Relaxed structures: Ca2Y3S6

In Ca2Y3S6, one S atom in 18 (site 2 of 2) was replaced by N or Cl. All runs used one cell of 33 atoms, in which the atoms and the lattice relaxed.

Ca2Y3S6 (C2/m), relaxed in r2SCAN (our DFT code):
{"group": "C2/m", "cell": {"a": 6.828, "b": 11.811, "c": 6.919, "beta": 109.1}, "sites": [["Ca", "4g", 0, 0.1676, 0], ["S", "4i", 0.2484, 0, 0.2598], ["S", "8j", 0.2424, 0.1695, 0.7371], ["Y", "2c", 0, 0, 0.5], ["Y", "4h", 0, 0.3363, 0.5]]}

Ca2Y3S6 (C2/m), relaxed in PBEsol (our DFT code):
{"group": "C2/m", "cell": {"a": 6.741, "b": 11.661, "c": 6.839, "beta": 109.09}, "sites": [["Ca", "4g", 0, 0.1675, 0], ["S", "4i", 0.2496, 0, 0.2583], ["S", "8j", 0.2438, 0.1687, 0.7387], ["Y", "2c", 0, 0, 0.5], ["Y", "4h", 0, 0.3358, 0.5]]}

Ca2Y3S6 (C2/m), relaxed in HSE06 (our DFT code):
{"group": "C2/m", "cell": {"a": 6.813, "b": 11.785, "c": 6.924, "beta": 109.05}, "sites": [["Ca", "4g", 0, 0.1676, 0], ["S", "4i", 0.2487, 0, 0.2607], ["S", "8j", 0.242, 0.1696, 0.7363], ["Y", "2c", 0, 0, 0.5], ["Y", "4h", 0, 0.3361, 0.5]]}

Ca2Y3S6 (C2/m), relaxed in LDA (CP2K):
{"group": "C2/m", "cell": {"a": 6.665, "b": 11.529, "c": 6.768, "beta": 109.07}, "sites": [["Ca", "4g", 0, 0.1674, 0], ["S", "4i", 0.2491, 0.5, 0.742], ["S", "8j", 0.2446, 0.1679, 0.7389], ["Y", "2c", 0, 0, 0.5], ["Y", "4h", 0, 0.3356, 0.5]]}

N substituting for S (site 2 of 2) in Ca2Y3S6 (C2/m), 1 in 18, relaxed in r2SCAN (our DFT code):
33
Lattice="1.1561 -5.9004 6.5291 1.1534 5.8653 6.498 -9.0521 -0.0152 6.4958" pbc="T T T"
Y -0.994 0.22 3.424
N -0.052 2.073 4.37
S 0.01 -1.996 4.823
S -3.334 0.003 4.831
Ca 1.088 3.817 6.448
Ca -2.232 -1.984 6.528
Ca -2.159 1.967 6.466
S -1.104 -3.931 8.216
S -4.483 -2.021 8.221
S -7.955 -0.047 8.184
S -1.124 -0.031 8.217
S -4.482 1.972 8.225
S -1.058 3.869 8.233
Y -6.775 -1.953 9.749
Y -3.382 -0.007 9.743
Y -3.361 3.923 9.736
Y -3.371 -3.987 9.773
Y 0.029 1.901 9.765
Y 0.116 -2.11 9.868
Y -7.031 1.914 9.912
S -5.66 -3.919 11.311
S -2.253 -2.027 11.323
S -5.614 -0.032 11.329
S 1.205 -0.037 11.342
S -2.255 1.972 11.311
S -5.677 3.86 11.311
Ca -7.89 -3.957 13.031
Ca -4.486 -2.035 13.039
Ca -4.495 1.931 13.009
S -6.723 -2.026 14.715
S -3.383 -0.048 14.708
S -6.75 1.94 14.699
Y -5.617 -0.046 16.268

N substituting for S (site 2 of 2) in Ca2Y3S6 (C2/m), 1 in 18, relaxed in PBEsol (our DFT code):
33
Lattice="1.1421 -5.8288 6.4542 1.1382 5.7886 6.4186 -8.9383 -0.0167 6.4189" pbc="T T T"
Y -0.985 0.207 3.382
N -0.048 2.047 4.333
S 0.016 -1.963 4.779
S -3.305 0.001 4.786
Ca -2.121 1.942 6.384
Ca 1.067 3.748 6.355
Ca -2.204 -1.962 6.453
S -1.095 -3.897 8.113
S -4.432 -1.99 8.116
S -7.849 -0.055 8.075
S -1.098 -0.035 8.112
S -4.437 1.935 8.118
S -1.045 3.836 8.133
Y -6.691 -1.937 9.635
Y -3.339 -0.011 9.628
Y -3.32 3.867 9.621
Y -3.328 -3.935 9.661
Y 0.108 -2.081 9.747
Y 0.029 1.878 9.651
Y -6.93 1.889 9.784
S -5.583 -3.883 11.189
S -2.22 -1.991 11.2
S -5.553 -0.037 11.204
S 1.179 -0.039 11.217
S -2.222 1.934 11.186
S -5.597 3.817 11.183
Ca -7.791 -3.915 12.879
Ca -4.43 -2.011 12.884
Ca -4.439 1.901 12.855
S -6.646 -1.996 14.531
S -3.33 -0.052 14.525
S -6.671 1.898 14.515
Y -5.547 -0.052 16.076

N substituting for S (site 2 of 2) in Ca2Y3S6 (C2/m), 1 in 18, relaxed in HSE06 (our DFT code):
33
Lattice="1.1531 -5.8879 6.5341 1.1507 5.8545 6.5043 -9.0359 -0.0146 6.5025" pbc="T T T"
Y -0.989 0.225 3.428
N -0.05 2.067 4.36
S 0.008 -1.992 4.819
S -3.326 0.003 4.827
Ca -2.228 -1.98 6.534
Ca -2.163 1.963 6.478
Ca 1.087 3.813 6.456
S -1.104 -3.922 8.229
S -4.474 -2.015 8.233
S -7.942 -0.046 8.198
S -1.125 -0.031 8.233
S -4.476 1.97 8.241
S -1.056 3.859 8.246
Y -3.356 3.915 9.745
Y -3.37 -3.976 9.781
Y -6.761 -1.952 9.758
Y -3.377 -0.006 9.754
Y 0.027 1.899 9.774
Y 0.118 -2.111 9.877
Y -7.021 1.914 9.922
S -5.651 -3.909 11.318
S -2.251 -2.024 11.328
S -5.604 -0.031 11.333
S 1.204 -0.035 11.345
S -2.253 1.971 11.316
S -5.667 3.854 11.316
Ca -7.876 -3.947 13.044
Ca -4.487 1.929 13.022
Ca -4.479 -2.029 13.051
S -6.711 -2.018 14.733
S -3.378 -0.048 14.727
S -6.741 1.939 14.717
Y -5.606 -0.041 16.282

N substituting for S (site 2 of 2) in Ca2Y3S6 (C2/m), 1 in 18, relaxed in LDA (CP2K):
33
Lattice="1.1313 -5.7653 6.387 1.1263 5.72 6.3471 -8.8368 -0.0183 6.3475" pbc="T T T"
Y -0.976 0.196 3.346
N -0.05 2.03 4.297
S 0.023 -1.937 4.733
S -3.278 0.001 4.741
Ca -2.079 1.923 6.305
Ca 1.047 3.688 6.273
Ca -2.178 -1.943 6.385
S -1.085 -3.869 8.026
S -4.385 -1.964 8.026
S -7.75 -0.061 7.982
S -1.074 -0.038 8.022
S -4.393 1.902 8.027
S -1.032 3.806 8.051
Y -6.614 -1.921 9.53
Y -3.3 -0.013 9.522
Y 0.032 1.857 9.547
Y -3.282 3.819 9.517
Y -3.286 -3.891 9.558
Y 0.102 -2.054 9.636
Y -6.844 1.865 9.672
S -5.513 -3.851 11.069
S -2.189 -1.96 11.08
S -5.496 -0.042 11.084
S 1.157 -0.042 11.098
S -2.19 1.899 11.065
S -5.526 3.778 11.062
Ca -7.7 -3.88 12.742
Ca -4.377 -1.993 12.745
Ca -4.386 1.874 12.714
S -6.574 -1.972 14.372
S -3.279 -0.058 14.365
S -6.597 1.861 14.355
Y -5.482 -0.059 15.901

Cl substituting for S (site 2 of 2) in Ca2Y3S6 (C2/m), 1 in 18, relaxed in r2SCAN (our DFT code):
33
Lattice="1.1403 -5.89 6.5241 1.1431 5.9131 6.5443 -9.0919 0.0091 6.5414" pbc="T T T"
Y -1.192 -0.092 3.199
S -0.024 -1.974 4.815
S -3.359 0.007 4.839
Cl -0.006 1.985 4.857
Ca 1.138 -3.902 6.528
Ca -2.278 -1.975 6.533
Ca -2.34 1.974 6.578
S -1.163 0.029 8.201
S -4.519 2.007 8.237
S -1.119 3.896 8.208
S -1.091 -3.883 8.272
S -4.523 -1.982 8.252
S -7.988 0.037 8.259
Y -3.407 -3.951 9.805
Y -6.811 -1.918 9.811
Y -0.033 -1.839 9.758
Y -3.399 0.012 9.815
Y -6.71 1.943 9.754
Y 0.003 1.948 9.811
Y -3.403 3.98 9.814
S -5.698 -3.888 11.361
S -2.265 -1.988 11.36
S -5.658 0.026 11.385
S 1.177 0 11.383
S -2.283 2.011 11.364
S -5.71 3.908 11.369
Ca -4.543 -1.941 13.066
Ca -4.531 1.997 13.08
Ca -7.898 4.006 13.132
S -6.802 -1.984 14.811
S -3.434 0.026 14.774
S -6.796 2.029 14.786
Y -5.674 0.027 16.345

Cl substituting for S (site 2 of 2) in Ca2Y3S6 (C2/m), 1 in 18, relaxed in PBEsol (our DFT code):
33
Lattice="1.1246 -5.8142 6.4491 1.1276 5.8354 6.4677 -8.9736 0.0081 6.4666" pbc="T T T"
Y -1.172 -0.084 3.166
S -0.018 -1.938 4.769
S -3.329 0.006 4.792
Cl 0 1.948 4.805
Ca 1.123 -3.854 6.452
Ca -2.249 -1.949 6.457
Ca -2.306 1.947 6.499
S -4.471 -1.946 8.147
S -1.137 0.027 8.099
S -4.467 1.968 8.133
S -1.112 3.856 8.106
S -1.086 -3.844 8.164
S -7.872 0.034 8.153
Y -0.03 -1.829 9.648
Y -6.631 1.924 9.645
Y -3.363 -3.895 9.692
Y -6.723 -1.9 9.697
Y -3.357 0.01 9.703
Y 0.003 1.928 9.698
Y -3.36 3.921 9.701
S -5.618 -3.849 11.241
S -2.231 -1.952 11.24
S -2.248 1.972 11.243
S -5.628 3.868 11.248
S -5.598 0.025 11.263
S 1.148 0 11.261
Ca -4.484 -1.917 12.916
Ca -4.473 1.969 12.929
Ca -7.799 3.949 12.978
S -6.72 -1.948 14.627
S -3.378 0.023 14.593
S -6.715 1.989 14.605
Y -5.601 0.025 16.156

Cl substituting for S (site 2 of 2) in Ca2Y3S6 (C2/m), 1 in 18, relaxed in HSE06 (our DFT code):
33
Lattice="1.1367 -5.8747 6.5293 1.1403 5.9001 6.5516 -9.072 0.0096 6.5487" pbc="T T T"
Y -1.192 -0.096 3.201
S -0.026 -1.97 4.814
S -3.352 0.007 4.837
Cl -0.007 1.982 4.853
Ca 1.135 -3.891 6.533
Ca -2.275 -1.97 6.539
Ca -2.339 1.969 6.588
S -1.162 0.031 8.212
S -4.509 2.004 8.249
S -1.118 3.887 8.219
S -1.089 -3.871 8.287
S -4.514 -1.977 8.266
S -7.972 0.039 8.277
Y -3.4 -3.938 9.815
Y -6.796 -1.913 9.822
Y -0.036 -1.832 9.767
Y -3.392 0.014 9.825
Y -6.691 1.941 9.764
Y 0 1.947 9.82
Y -3.396 3.967 9.824
S -5.687 -3.877 11.367
S -2.26 -1.983 11.365
S -5.646 0.028 11.391
S 1.175 0.001 11.388
S -2.279 2.007 11.371
S -5.698 3.9 11.377
Ca -4.533 -1.933 13.078
Ca -4.522 1.994 13.093
Ca -7.877 4.001 13.15
S -6.789 -1.978 14.832
S -3.428 0.029 14.796
S -6.781 2.027 14.807
Y -5.663 0.029 16.362

Cl substituting for S (site 2 of 2) in Ca2Y3S6 (C2/m), 1 in 18, relaxed in LDA (CP2K):
33
Lattice="1.1125 -5.7492 6.3829 1.1152 5.7687 6.4 -8.8717 0.0074 6.3988" pbc="T T T"
Y -1.156 -0.078 3.136
S -0.012 -1.907 4.723
S -3.301 0.005 4.744
Cl 0.004 1.918 4.757
Ca 1.111 -3.812 6.385
Ca -2.223 -1.927 6.391
Ca -2.274 1.923 6.428
S -1.112 0.025 8.014
S -4.421 1.935 8.047
S -1.104 3.822 8.021
S -1.078 -3.81 8.077
S -4.425 -1.916 8.06
S -7.772 0.032 8.064
Y -0.027 -1.816 9.55
Y -6.561 1.905 9.547
Y -3.324 -3.849 9.592
Y -6.646 -1.882 9.596
Y -3.319 0.009 9.602
Y 0.004 1.909 9.597
Y -3.322 3.872 9.599
S -5.549 -3.815 11.126
S -2.2 -1.922 11.125
S -5.545 0.025 11.148
S 1.125 0 11.145
S -2.217 1.94 11.128
S -5.558 3.832 11.132
Ca -4.432 -1.897 12.782
Ca -4.422 1.945 12.795
Ca -7.714 3.898 12.838
S -3.328 0.021 14.44
S -6.648 -1.918 14.472
S -6.644 1.956 14.451
Y -5.536 0.023 15.988
